Relaxed structures: amorphous SiO2/HfO2 with an oxide layer of 75% La and 25% Ta

Each slab has the added oxide between SiO2 below and HfO2 above. Learned potentials melted, quenched and relaxed it. DFT then relaxed only its middle, for up to 12 steps.

A slab (Hf24La6O110Si24Ta2), relaxed in r2SCAN:
166
Lattice="10.5 0 0 0 10.5 0 0 0 30" pbc="T T F"
O 6.931 1.698 5.397
O 6.355 4.455 5.626
O 7.755 9.486 5.621
O 8.863 3.273 5.746
O 6.727 7.056 5.896
Si 7.271 3.165 6.041
O 9.401 7.14 5.984
Si 6.895 0.259 6.198
O 0.881 2.665 6.234
O 5.298 10.439 6.201
O 4.234 6.1 6.311
Si 8.002 7.991 6.283
Si 5.842 5.8 6.442
O 1.516 6.285 6.45
O 3.029 1.208 6.819
O 3.01 3.944 6.841
Si 10.006 3.238 6.883
Si 2.876 5.554 7.035
Si 10.464 6.344 6.99
Si 2.219 2.569 7.153
O 10.113 4.796 7.329
Si 4.367 0.51 7.404
O 7.133 3.147 7.654
O 7.339 0.576 7.757
O 8.03 8.326 7.867
O 6.109 5.636 8.029
O 9.803 2.257 8.202
O 5.075 1.674 8.307
O 10.271 7.116 8.414
O 4.183 9.731 8.366
Si 6.678 1.872 8.524
O 2.779 5.827 8.634
O 1.797 2.549 8.733
Si 8.895 7.682 9.072
Si 2.256 4.532 9.546
Si 6.316 6.347 9.48
Si 0.172 2.614 9.593
O 5.571 7.8 9.562
O 0.705 4.314 9.704
O 7.911 6.547 9.714
Si 4.63 9.107 9.803
O 6.834 2.006 10.096
O 9.303 8.735 10.203
O 0.706 1.238 10.417
O 5.738 5.317 10.596
O 5.339 10.299 10.636
O 3.357 8.586 10.684
O 9.518 3 10.755
O 3.256 4.412 10.771
Si 6.449 0.852 11.183
O 7.808 0.059 11.343
Si 4.536 5.048 11.648
Si 8.805 9.332 11.626
Si 0.631 0.785 11.96
O 1.58 7.149 12.065
Si 3.085 7.787 12.061
Si 10.012 3.444 12.221
O 0.678 4.574 12.196
O 4.157 6.554 12.217
O 10.066 10.127 12.327
O 2.006 0.167 12.549
O 5.992 1.589 12.532
O 8.255 8.354 12.722
O 0.331 2.131 12.861
O 4.776 4.092 12.899
Si 1.022 5.925 13.034
O 8.844 3.892 13.199
O 3.365 8.707 13.409
O 10.146 6.284 13.808
O 2.255 5.46 13.934
Si 2.356 9.921 13.979
Ta 6.2 2.665 14.134
La 2.618 3.114 14.338
O 6.881 4.367 14.602
Ta 8.597 5.345 14.585
O 1.181 8.997 14.688
La 8.842 9.21 14.818
O 2.66 0.607 15.003
O 7.667 6.94 15.001
O 7.205 1.432 15.113
La 4.263 6.314 15.068
O 4.739 2.514 15.188
O 1.177 3.344 16.146
O 9.515 0.618 16.201
O 3.402 4.559 16.182
O 9.265 4.825 16.182
O 1.876 6.808 16.223
O 5.133 8.071 16.223
Si 1.056 8.195 16.157
O 9.995 8.019 16.311
O 5.831 5.479 16.804
Hf 6.812 7.099 16.886
La 1.083 1.176 17.037
Hf 7.803 1.146 17.102
O 7.473 9.393 17.088
Hf 1.671 4.985 17.199
O 1.706 9.216 17.271
O 7.491 3.081 17.656
La 4.841 3.507 17.844
La 4.761 9.44 18.117
O 5.958 1.112 18.195
Hf 8.86 4.422 18.215
O 8.298 6.59 18.241
O 3.111 1.749 18.26
O 10.078 2.778 18.542
O 0.182 5.468 18.615
O 2.763 4.661 18.813
O 3.069 7.46 18.755
O 6.234 7.715 18.767
O 8.588 0.448 19.003
Hf 8.089 8.917 19.019
O 10.085 8.396 19.267
Hf 1.615 8.801 19.298
O 0.918 0.294 19.431
O 5.157 5.008 19.74
O 3.242 9.877 19.902
Hf 10.035 1.619 20.137
O 8.379 5.018 20.125
O 6.556 9.78 20.07
Hf 6.591 1.183 20.199
Hf 2.884 1.313 20.163
Hf 3.348 6.118 20.159
Hf 9.896 6.539 20.15
Hf 6.557 6.294 20.251
O 4.772 2.064 20.63
O 1.363 7.22 20.697
O 8.209 2.256 20.789
O 1.294 2.436 20.799
O 4.831 7.315 20.84
O 8.196 7.619 20.755
O 3.029 1.026 22.395
O 6.531 1.027 22.394
O 10.027 1.021 22.392
O 3.023 6.275 22.393
O 6.529 6.278 22.39
O 10.032 6.27 22.391
O 10.029 3.547 22.587
O 3.03 3.552 22.583
O 6.529 3.553 22.581
O 3.029 8.802 22.584
O 6.528 8.803 22.582
O 10.03 8.798 22.584
Hf 1.279 2.433 22.875
Hf 4.779 2.436 22.876
Hf 8.278 2.434 22.877
Hf 1.278 7.681 22.877
Hf 4.777 7.687 22.873
Hf 8.278 7.685 22.871
Hf 3.028 5.019 23.975
Hf 6.529 5.02 23.972
Hf 10.029 5.018 23.975
Hf 3.029 10.269 23.976
Hf 6.53 10.27 23.975
Hf 10.029 10.267 23.975
O 1.277 1.058 24.347
O 4.779 1.061 24.346
O 4.777 6.311 24.343
O 8.278 6.312 24.343
O 8.279 1.06 24.351
O 1.28 3.868 24.401
O 4.779 3.87 24.401
O 8.276 3.871 24.401
O 1.276 6.309 24.352
O 1.279 9.118 24.403
O 4.78 9.119 24.403
O 8.278 9.119 24.398

A slab (Hf24La6O110Si24Ta2), relaxed in r2SCAN:
166
Lattice="10.5 0 0 0 10.5 0 0 0 30" pbc="T T F"
O 0.493 5.216 5.322
O 2.573 7.153 5.51
O 10.473 7.84 5.765
O 10.097 2.412 5.926
Si 1.056 6.641 5.948
O 5.292 7.533 6.03
O 3.752 9.564 6.062
O 7.954 8.522 6.175
Si 0.107 3.94 6.314
O 7.368 5.939 6.39
Si 3.743 7.962 6.362
O 5.491 1.182 6.529
Si 6.806 7.455 6.646
Si 9.496 8.738 6.718
O 10.063 10.273 6.652
O 2.925 1.389 6.801
Si 4.159 0.345 6.954
Si 9.605 1.288 7.034
O 1.523 3.655 7.018
O 8.011 1.134 7.062
O 6.892 3.44 7.183
O 9.396 4.462 7.252
Si 7.82 4.749 7.415
Si 6.64 1.864 7.46
O 1.114 6.364 7.54
Si 2.595 2.684 7.692
O 3.295 7.754 7.927
O 3.906 3.559 8.011
O 6.683 7.696 8.257
O 9.544 8.254 8.279
O 10.08 1.79 8.528
O 5.128 5.672 8.479
O 4.412 10.347 8.491
Si 2.109 6.927 8.672
O 7.615 5.301 8.934
O 6.284 1.548 9.025
O 2.072 2.208 9.128
Si 4.027 4.717 9.132
Si 6.416 6.373 9.142
O 2.667 5.604 9.424
Si 5.232 0.532 9.725
Si 0.583 2.19 9.718
O 1.288 7.911 9.658
Si 10.159 7.858 9.728
O 9.87 6.261 10.043
O 0.063 3.691 10.128
O 4.405 4.078 10.518
O 4.257 1.43 10.631
O 6.154 6.683 10.69
O 5.975 9.934 10.667
Si 0.09 5.093 10.834
O 0.678 1.23 10.978
O 9.6 8.723 10.96
Si 4.774 2.766 11.417
O 6.329 2.74 11.742
O 0.784 5.33 12.171
Si 6.301 9.735 12.246
Si 5.726 6.665 12.278
Si 1.087 0.972 12.538
Si 9.389 9.273 12.489
O 7.901 9.931 12.552
O 4.26 6.173 12.655
O 2.587 0.4 12.777
O 3.985 3.01 12.803
O 6.007 8.228 12.756
O 0.016 10.32 12.925
O 5.352 0.241 13.123
O 6.819 5.838 13.156
O 0.88 2.349 13.347
La 2.648 4.756 13.56
O 9.576 8.054 13.587
O 8.718 3.505 13.685
Si 3.828 0.178 13.806
La 6.331 3.537 13.852
O 3.789 9.218 14.46
O 1.586 7.215 14.572
Ta 10.087 3 14.74
Si 0.099 7.78 14.912
O 3.833 1.159 15.087
La 7.543 6.987 15.059
O 0.897 4.289 15.183
O 9.939 1.249 15.411
O 4.232 4.107 15.425
O 9.762 6.66 15.743
Hf 3.099 7.912 15.783
O 0.3 9.104 15.808
O 6.262 2.192 15.931
O 5.138 7.352 15.879
O 7.961 9.304 15.942
O 6.823 4.943 16.099
O 9.097 3.582 16.456
La 5.836 10.015 16.52
Hf 4.078 2.434 16.593
Hf 9.456 10.38 16.674
Hf 4.936 5.549 16.824
O 2.946 6.143 16.823
Ta 7.44 3.056 17.198
La 0.686 5.294 17.258
O 2.839 9.143 17.265
O 8.086 1.289 17.525
O 2.381 2.889 17.455
O 5.231 3.64 17.857
O 4.81 0.95 18.073
O 6.254 8.797 18.317
O 10.496 10.443 18.524
O 5.743 6.066 18.584
O 0.44 7.529 18.578
Hf 1.735 9.164 18.907
O 10.476 3.859 19.033
O 7.469 3.731 19.068
La 2.06 2.661 19.635
O 2.828 0.234 19.804
Hf 5.461 4.216 19.783
O 3.418 4.673 19.82
Hf 6.633 7.588 19.782
O 3.007 7.812 19.767
Hf 4.789 0.328 20
O 8.299 6.231 19.996
O 8.441 8.87 20.121
Hf 9.447 0.122 20.324
Hf 9.126 3.416 20.348
Hf 9.905 7.312 20.273
O 8.242 1.655 20.372
O 5.246 2.212 20.615
O 0.482 9.128 20.829
O 5.628 9.12 20.84
O 0.203 2.007 20.866
O 0.937 5.896 20.877
O 5.48 5.889 20.938
Hf 3.067 6.353 20.894
O 4.336 0.361 22.475
O 9.587 0.359 22.471
O 4.336 3.865 22.477
O 9.588 3.86 22.467
O 4.336 7.361 22.477
O 9.585 7.359 22.468
O 1.616 0.358 22.674
O 6.866 0.358 22.661
O 1.617 3.857 22.671
O 6.867 3.858 22.662
O 1.617 7.36 22.672
O 6.863 7.356 22.669
Hf 0.503 2.107 22.956
Hf 5.751 2.107 22.952
Hf 0.504 5.608 22.953
Hf 5.749 5.605 22.96
Hf 0.503 9.107 22.956
Hf 5.751 9.108 22.955
Hf 3.09 0.358 24.062
Hf 8.337 0.356 24.053
Hf 3.089 3.858 24.063
Hf 8.339 3.855 24.052
Hf 3.089 7.358 24.064
Hf 8.34 7.354 24.054
O 4.386 2.111 24.429
O 9.634 2.11 24.427
O 4.386 5.609 24.439
O 9.635 5.605 24.424
O 4.388 9.11 24.433
O 9.636 9.104 24.427
O 1.944 2.108 24.488
O 7.193 2.105 24.476
O 1.943 5.609 24.483
O 7.194 5.604 24.482
O 1.945 9.108 24.487
O 7.194 9.109 24.477

A slab (Hf24La6O110Si24Ta2), relaxed in r2SCAN:
166
Lattice="10.5 0 0 0 10.5 0 0 0 30" pbc="T T F"
O 1.396 0.926 5.468
O 4.021 1.155 5.51
O 2.792 8.955 5.515
O 6.609 2.054 5.663
O 0.823 3.657 5.774
Si 2.76 0.124 5.928
O 9.337 1.757 5.915
O 4.731 3.863 6.038
O 4.261 6.503 5.965
Si 0.438 2.083 6.158
Si 5.057 2.26 6.196
Si 2.963 7.455 6.346
O 1.676 6.366 6.362
O 9.622 5.495 6.575
Si 7.914 2.068 6.669
Si 0.707 5.04 6.712
Si 5.08 5.308 6.763
O 6.716 5.609 6.776
Si 8.201 5.135 7.345
O 8.079 3.522 7.373
O 2.84 0.066 7.547
O 0.707 1.94 7.74
O 5.08 1.998 7.809
O 3.342 8.028 7.823
O 7.493 1.018 7.859
O 5.368 9.921 8.122
O 1.086 4.467 8.224
O 4.499 5.243 8.293
Si 3.788 9.513 8.316
Si 6.01 0.874 8.538
O 8.447 5.785 8.802
Si 0.792 3.009 8.943
O 10.314 7.739 9.121
O 9.931 3.064 9.794
Si 4.076 5.824 9.794
Si 9.407 6.613 9.819
O 3.364 9.656 9.848
O 1.936 2.413 9.928
O 9.67 0.467 10.085
O 6.149 0.803 10.161
O 2.486 5.9 10.18
O 4.577 7.343 10.198
La 0.741 9.422 10.198
O 10.411 5.61 10.631
Si 9.619 1.853 10.839
O 4.757 4.779 10.825
O 8.431 7.277 10.935
Si 3.958 8.625 11.01
Si 1.357 5.534 11.313
O 8.252 2.285 11.553
Si 1.855 2.449 11.579
Si 6.336 10.463 11.567
O 7.689 9.625 11.744
O 2.617 8.457 11.835
O 5.111 9.436 11.772
O 1.727 4.047 11.864
O 0.345 1.836 11.99
Si 8.616 8.342 12.143
O 3.011 1.614 12.244
O 10.152 8.839 12.265
Si 5.22 4.829 12.372
O 6.135 3.518 12.646
O 6.059 6.178 12.588
O 6.341 1.045 12.808
Si 7.287 2.404 12.819
O 1.317 6.27 12.764
O 4.007 4.581 13.417
O 8.09 7.612 13.527
La 1.588 8.621 13.913
Si 6.755 6.752 13.951
La 4.114 2.263 14.202
O 8.103 2.629 14.17
O 1.859 3.125 14.342
Hf 2.156 5.113 14.251
O 5.703 7.856 14.517
O 3.261 6.769 14.559
O 7.024 5.463 14.89
La 0.038 1.956 14.961
O 0.2 7.41 15.231
O 4.834 0.387 15.334
Si 4.314 7.683 15.368
O 3.38 8.996 15.439
O 8.982 9.917 15.36
O 1.703 0.357 15.519
O 9.791 4.359 15.846
Hf 7.761 3.913 15.977
Ta 9.34 8.264 16.119
O 6.064 2.79 16.235
O 1.768 5.068 16.203
La 6.919 0.406 16.416
Ta 3.349 0.199 16.559
O 8.697 2.043 16.641
O 7.815 7.351 16.614
O 3.404 2.122 16.69
O 4.763 7.287 16.826
Si 0.479 4.506 17.001
O 0.589 2.937 17.524
O 7.467 4.724 17.825
O 9.986 8.774 17.815
Hf 6.269 6.622 17.948
O 4.943 0.51 17.974
Hf 4.863 2.901 18.041
O 2.954 9.444 18.067
O 4.849 4.976 18.265
O 0.137 5.403 18.295
O 6.546 8.784 18.318
Hf 9.72 1.653 18.362
O 8.132 0.261 18.538
O 0.698 0.509 19.005
Hf 4.825 9.28 19.197
Hf 8.504 8.603 19.336
Hf 1.376 8.98 19.348
O 6.415 2.583 19.372
O 3.568 2.989 19.489
O 7.671 6.693 19.476
O 4.899 7.285 19.552
O 2.217 7.104 19.664
O 8.886 2.5 19.907
Hf 7.579 4.508 19.879
Hf 3.943 5.574 20.053
O 10.254 7.85 20.093
Hf 0.515 5.97 20.193
Hf 7.384 1.036 20.322
La 2.031 1.904 20.549
O 5.801 10.222 20.642
O 2.11 4.731 20.737
O 2.396 9.936 20.711
O 5.749 4.836 20.751
O 9.323 4.892 20.757
O 8.792 9.975 20.753
O 0.462 0.857 22.393
O 3.972 0.857 22.395
O 7.462 0.858 22.396
O 0.467 6.108 22.393
O 3.97 6.106 22.394
O 7.464 6.108 22.394
O 0.467 3.577 22.582
O 3.968 3.576 22.584
O 7.471 3.578 22.586
O 0.462 8.829 22.596
O 3.966 8.828 22.593
O 7.46 8.827 22.595
Hf 2.218 4.691 22.871
Hf 5.719 4.694 22.871
Hf 9.218 4.692 22.872
Hf 2.214 9.939 22.877
Hf 5.714 9.944 22.883
Hf 9.211 9.94 22.88
Hf 0.464 2.105 23.976
Hf 3.966 2.105 23.978
Hf 7.466 2.106 23.98
Hf 0.463 7.351 23.983
Hf 3.965 7.352 23.982
Hf 7.461 7.352 23.983
O 2.214 0.805 24.349
O 2.214 6.052 24.349
O 5.715 0.809 24.359
O 9.212 0.806 24.352
O 2.215 3.247 24.396
O 9.219 3.25 24.402
O 5.717 3.252 24.397
O 5.715 6.054 24.353
O 9.215 6.054 24.351
O 2.214 8.495 24.405
O 5.711 8.499 24.411
O 9.21 8.496 24.407

A slab (Hf24La6O110Si24Ta2), relaxed in r2SCAN:
166
Lattice="10.5 0 0 0 10.5 0 0 0 30" pbc="T T F"
O 1.267 0.123 5.44
O 0.49 7.967 5.544
O 6.557 0.323 5.634
O 2.345 2.781 5.612
O 9.202 10.196 5.681
O 3.813 0.568 5.752
O 9.549 5.747 5.933
O 5.148 8.707 6.041
Si 0.176 9.542 6.012
Si 2.338 1.19 6.069
O 1.743 5.409 6.097
O 7.135 4.186 6.258
O 4.388 4.452 6.325
Si 0.481 6.482 6.33
Si 5.132 10.328 6.297
O 7.004 6.656 6.354
Si 2.765 4.144 6.467
Si 8.097 5.47 6.633
Si 7.849 10.387 6.565
Si 6.256 7.944 6.972
Si 5.749 4.013 7.148
O 7.51 8.94 7.236
O 0.181 9.492 7.626
O 1.971 1.234 7.653
O 5.652 2.505 7.702
O 7.8 0.941 7.827
O 5.297 0.058 7.923
O 0.517 6.892 7.904
O 2.685 3.723 8.037
O 8.501 5.274 8.209
O 5.387 7.601 8.303
Si 6.307 1.23 8.474
O 5.978 4.854 8.539
Si 0.326 8.301 8.694
Si 2.272 2.344 8.783
Si 7.324 5.39 9.309
O 0.839 2.639 9.482
O 1.662 8.479 9.555
O 7.37 6.977 9.712
O 9.579 8.727 9.7
Si 5.889 7.604 9.83
O 3.254 1.755 9.935
O 6.379 1.1 10.097
O 5.697 9.063 10.432
O 9.66 0.918 10.546
O 7.159 4.701 10.778
O 5.125 6.544 10.838
Si 0.178 2.144 10.863
Si 9.454 9.826 10.868
Si 6.449 10.319 11.116
O 0.686 6.179 11.228
Si 2.883 1.081 11.388
La 2.558 7.827 11.446
O 7.94 9.802 11.448
O 10.144 3.513 11.601
Si 5.902 5.298 11.666
O 3.184 10.072 11.655
O 1.328 1.438 11.779
O 4.735 4.212 11.82
O 2.139 4.109 11.881
Si 0.654 4.797 11.972
O 10.434 9.357 12.107
O 5.776 0.121 12.557
O 3.614 1.998 12.554
Si 3.48 3.635 12.64
O 6.417 5.704 13.125
O 4.612 8.196 13.272
O 0.243 5.109 13.595
O 2.4 6.691 13.609
Si 5.108 9.639 13.666
O 10.13 0.974 14.044
Ta 10.411 9.55 14.008
O 3.38 3.937 14.2
Si 1.023 6.378 14.347
O 10.436 7.586 14.366
O 1.608 9.712 14.535
La 8.186 4.988 14.62
La 4.509 6.193 14.73
La 2.221 1.608 14.777
O 4.203 10.477 14.804
O 6.303 9.4 14.852
O 7.729 2.66 15.028
O 7.668 7.101 15.332
O 8.89 9.585 15.367
Si 7.577 8.651 15.597
O 5.789 4.488 15.704
Hf 9.416 1.697 15.807
O 10.157 3.603 15.839
O 1.41 6.058 15.92
O 0.673 1.053 16.455
O 4.249 7.985 16.547
Hf 6.533 2.933 16.577
Ta 4.895 9.826 16.582
O 2.408 3.159 16.868
O 5.628 1.088 16.962
Hf 0.94 4.383 17.118
O 6.918 8.89 17.092
O 8.178 1.474 17.41
O 7.832 4.344 17.362
O 3.228 10.19 17.371
La 2.007 8.07 17.64
La 1.849 1.346 18.403
O 0.768 6.084 18.54
O 0.298 3.151 18.618
O 0.685 9.723 18.718
O 5.755 6.326 18.828
O 5.579 9.799 18.819
O 6.186 2.902 18.896
Hf 7.159 0.854 18.996
Hf 6.917 8.08 18.994
Hf 7.25 4.87 19.124
O 8.364 6.714 19.276
O 8.202 9.532 19.51
O 3.454 8.026 19.878
O 3.619 4.488 19.965
O 3.606 1.162 20.092
O 8.742 1.369 20.12
Hf 10.193 6.176 20.218
O 8.779 4.464 20.307
Hf 10.047 9.94 20.289
Hf 4.749 2.868 20.38
Hf 10.033 2.892 20.405
Hf 4.464 6.247 20.368
Hf 4.427 9.812 20.423
O 6.004 1.021 20.832
O 0.715 1.111 20.802
O 0.302 8.053 20.812
O 5.916 8.121 20.825
O 0.747 4.587 20.925
O 5.98 4.641 20.874
O 4.766 2.841 22.486
O 10.02 2.835 22.481
O 4.763 6.335 22.471
O 10.011 6.339 22.485
O 4.766 9.831 22.48
O 10.013 9.83 22.486
O 2.044 2.833 22.68
O 7.292 2.837 22.674
O 2.037 6.335 22.673
O 7.29 6.338 22.683
O 2.041 9.833 22.674
O 7.291 9.838 22.687
Hf 0.928 1.083 22.966
Hf 6.179 1.087 22.97
Hf 0.927 4.584 22.964
Hf 6.176 4.588 22.965
Hf 0.923 8.085 22.968
Hf 6.178 8.086 22.965
Hf 3.512 2.835 24.069
Hf 8.763 2.837 24.063
Hf 3.514 6.334 24.056
Hf 8.761 6.336 24.072
Hf 3.512 9.832 24.062
Hf 8.764 9.836 24.073
O 4.805 1.084 24.437
O 10.057 1.086 24.436
O 4.806 4.591 24.437
O 10.056 4.588 24.436
O 4.805 8.081 24.432
O 10.055 8.087 24.446
O 2.366 1.083 24.493
O 7.617 1.093 24.498
O 2.365 4.586 24.49
O 7.614 4.585 24.493
O 2.365 8.084 24.489
O 7.614 8.087 24.498

A slab (Hf24La6O110Si24Ta2), relaxed in r2SCAN:
166
Lattice="10.5 0 0 0 10.5 0 0 0 29" pbc="T T F"
O 7.506 3.908 5.037
O 5.923 6.235 5.227
O 10.264 2.8 5.314
Si 8.931 3.667 5.823
Si 6.281 4.722 5.798
O 1.143 0.468 5.945
O 4.933 3.802 5.87
O 3.517 6.931 5.856
O 5.306 8.948 5.869
O 2.437 2.69 5.951
O 9.44 5.187 6.133
Si 5.055 7.336 6.092
O 4.754 1.205 6.162
Si 0.943 2.064 6.23
O 1.452 8.335 6.351
Si 3.985 2.627 6.499
O 1.377 5.684 6.676
Si 4.836 10.209 6.827
Si 2.263 7.018 6.859
Si 1.723 9.815 6.929
O 8.547 2.899 7.206
O 6.855 5.044 7.287
O 3.308 9.922 7.255
Si 10.419 5.594 7.354
O 5.298 7.05 7.68
O 0.447 2.175 7.799
O 3.798 2.827 8.104
O 10.167 6.987 8.131
O 5.816 10.239 8.133
Si 6.586 6.3 8.272
O 7.691 7.498 8.337
Si 9.658 3 8.384
O 2.628 7.058 8.439
O 1.031 9.946 8.351
O 10.247 4.505 8.537
Si 9.068 7.506 9.194
O 9.455 9.037 9.623
Si 5.699 0.223 9.68
Si 3.745 2.446 9.666
O 6.268 5.709 9.725
O 9.117 2.52 9.785
Si 0.527 9.573 9.82
O 4.269 0.911 9.878
Si 2.534 7.231 10.049
O 6.921 1.222 10.1
O 4.933 3.389 10.225
O 2.39 2.59 10.439
O 1.399 8.329 10.386
O 8.968 6.68 10.553
O 3.968 7.716 10.617
Si 5.857 4.548 10.746
Si 7.91 2.296 10.832
O 2.129 5.854 10.811
O 5.846 9.515 10.76
O 0.391 0.205 10.918
O 7.281 3.795 11.141
Si 4.879 8.522 11.679
O 0.478 3.974 11.901
O 5.174 5.254 11.995
La 8.476 9.904 11.975
O 8.518 1.715 12.17
Si 1.593 5.133 12.171
La 1.393 1.803 12.272
La 9.079 5.352 12.282
O 5.988 7.602 12.422
O 3.986 9.253 12.787
O 2.84 4.419 12.963
O 0.779 6.09 13.188
Si 4.411 4.766 13.335
O 9.954 9.667 13.527
O 3.325 1.212 13.661
O 8.201 6.982 13.703
Si 6.83 7.914 13.791
O 7.12 9.474 13.785
O 5.209 3.526 13.885
O 4.299 6.012 14.375
Ta 2.974 9.914 14.36
O 2.03 8.34 14.592
O 1.284 0.379 14.797
Si 10.313 10.178 14.988
O 6.256 7.416 15.22
O 9.368 0.974 15.444
La 4.778 2.119 15.495
La 1.889 6.275 15.47
O 3.846 10.133 15.994
La 8.569 6.588 16.095
Ta 5.092 6.142 16.228
O 10.161 9.067 16.174
O 7.013 2.057 16.328
O 3.762 4.521 16.296
O 6.779 5.005 16.271
O 10.395 5.144 16.259
Si 8.451 1.474 16.65
O 3.783 7.385 16.717
O 9.083 2.657 17.62
O 8.451 0.248 17.83
O 6.072 7.484 17.778
O 5.035 2.686 17.927
O 1.721 2.847 17.932
O 1.62 8.016 17.871
Hf 3.373 9.257 17.915
O 1.711 0.022 17.992
O 1.813 5.387 18.045
Hf 6.885 3.992 18.095
Hf 0.08 4.167 18.108
O 8.722 8.055 18.061
O 5.172 5.221 18.154
O 8.639 5.216 18.169
Hf 0.053 9.194 18.211
O 5.289 10.233 18.154
Hf 3.406 4.004 18.352
Hf 7.006 9.162 18.508
O 3.641 7.827 19.441
Hf 5.171 1.305 19.509
Hf 1.723 1.433 19.496
O 7.047 2.491 19.486
Hf 1.813 6.727 19.536
Hf 8.811 1.474 19.608
Hf 8.766 6.638 19.631
Hf 5.331 6.656 19.589
O 3.45 2.519 19.822
O 10.461 2.595 19.751
O 0.017 7.799 19.77
O 3.446 0.008 19.898
O 10.369 0.009 19.879
O 0.017 5.288 19.918
O 7.037 0.025 20.05
O 6.937 5.217 19.965
O 3.469 5.304 20.02
O 7.019 7.85 20.052
O 1.731 6.399 21.649
O 5.228 6.403 21.649
O 1.732 1.151 21.665
O 5.232 1.155 21.665
O 8.733 1.15 21.666
O 8.735 6.399 21.652
O 1.732 3.869 21.85
O 8.736 3.869 21.848
O 5.233 3.874 21.852
O 1.731 9.124 21.857
O 5.233 9.128 21.86
O 8.731 9.124 21.856
Hf 3.482 4.985 22.131
Hf 6.985 4.986 22.129
Hf 10.484 4.986 22.131
Hf 3.482 10.238 22.147
Hf 6.983 10.239 22.15
Hf 10.482 10.238 22.148
Hf 1.732 2.401 23.248
Hf 5.234 2.404 23.247
Hf 8.734 2.404 23.247
Hf 1.731 7.645 23.238
Hf 5.231 7.646 23.238
Hf 8.731 7.647 23.24
O 3.483 1.104 23.623
O 6.983 1.106 23.624
O 10.485 1.104 23.624
O 3.48 6.349 23.606
O 10.485 6.35 23.608
O 6.98 6.351 23.602
O 3.481 3.547 23.664
O 6.986 3.548 23.662
O 10.482 3.548 23.666
O 3.48 8.79 23.668
O 6.982 8.792 23.671
O 10.48 8.791 23.67
